Relaxed crystal structures

SrZrSe3 (Pnma), relaxed in r2SCANh:
{"group": "Pnma", "cell": {"a": 9.027, "b": 3.985, "c": 14.552}, "sites": [["Sr", "4c", 0.0597, 0.25, 0.1792], ["Zr", "4c", 0.3284, 0.25, 0.9438], ["Se", "4c", 0.2095, 0.25, 0.7826], ["Se", "4c", 0.3386, 0.25, 0.5148], ["Se", "4c", 0.4844, 0.25, 0.1067]]}

MgZrO3 (R3c), relaxed in r2SCANh:
{"group": "R3c", "cell": {"a": 5.276, "c": 14.207}, "sites": [["Mg", "6a", 0, 0, 0], ["Zr", "6a", 0, 0, 0.2118], ["O", "18b", 0.0327, 0.3642, 0.2727]]}
